Relaxed structures: NaInAs

Superlattices of NaInAs and KInAs were built with (100) interfaces. Each has n planes of Na and then n of K, and n was varied. Indices refer to the conventional cell of the ordered crystal (C2/m). Each stands free: its atoms and lattice relaxed, so the two kinds of layer share one in-plane lattice. The two pure crystals are given unstrained, in the same structure.

NaInAs (C2/m), relaxed in HSE06 (VASP):
{"group": "C2/m", "cell": {"a": 10.409, "b": 4.23, "c": 7.511, "beta": 101.05}, "sites": [["As", "4i", 0.1787, 0, 0.7489], ["In", "4i", 0.1207, 0.5, 0.9414], ["Na", "4i", 0.1249, 0, 0.3431]]}

KNaIn2As2 (Cm), 1 + 1 superlattice, relaxed in PBEsol (VASP):
{"group": "Cm", "cell": {"a": 10.818, "b": 4.272, "c": 7.582, "beta": 100.84}, "sites": [["As", "2a", 0.1784, 0, 0.7591], ["As", "2a", 0.3186, 0.5, 0.2378], ["In", "2a", 0.1204, 0.5, 0.9471], ["In", "2a", 0.3789, 0, 0.0514], ["K", "2a", 0.3795, 0.5, 0.669], ["Na", "2a", 0.1243, 0, 0.3356]]}

KNaIn2As2 (Cm), 1 + 1 superlattice, relaxed in r2SCAN (VASP):
{"group": "Cm", "cell": {"a": 10.894, "b": 4.299, "c": 7.626, "beta": 100.66}, "sites": [["As", "2a", 0.1785, 0, 0.7609], ["As", "2a", 0.3169, 0.5, 0.2355], ["In", "2a", 0.1194, 0.5, 0.9465], ["In", "2a", 0.3784, 0, 0.0517], ["K", "2a", 0.3792, 0.5, 0.6671], ["Na", "2a", 0.1276, 0, 0.3383]]}

KNaIn2As2 (P21/m), 2 + 2 superlattice, relaxed in PBEsol (VASP):
{"group": "P2_1/m", "cell": {"a": 7.637, "b": 4.284, "c": 10.674, "beta": 100.81}, "sites": [["As", "2e", 0.2326, 0.25, 0.0866], ["As", "2e", 0.2442, 0.75, 0.5541], ["In", "2e", 0.0404, 0.75, 0.1315], ["In", "2e", 0.066, 0.25, 0.6263], ["K", "2e", 0.329, 0.75, 0.8691], ["Na", "2e", 0.3461, 0.25, 0.378]]}

KNaIn2As2 (P21/m), 2 + 2 superlattice, relaxed in r2SCAN (VASP):
{"group": "P2_1/m", "cell": {"a": 7.685, "b": 4.308, "c": 10.726, "beta": 100.71}, "sites": [["As", "2e", 0.2301, 0.25, 0.0877], ["As", "2e", 0.2433, 0.75, 0.5513], ["In", "2e", 0.0396, 0.75, 0.1321], ["In", "2e", 0.0687, 0.25, 0.626], ["K", "2e", 0.331, 0.75, 0.8693], ["Na", "2e", 0.3483, 0.25, 0.3781]]}

KInAs (C2/m), relaxed in HSE06 (VASP):
{"group": "C2/m", "cell": {"a": 11.15, "b": 4.344, "c": 7.902, "beta": 100.68}, "sites": [["As", "4i", 0.1811, 0, 0.7769], ["In", "4i", 0.1211, 0.5, 0.9519], ["K", "4i", 0.1205, 0, 0.3319]]}
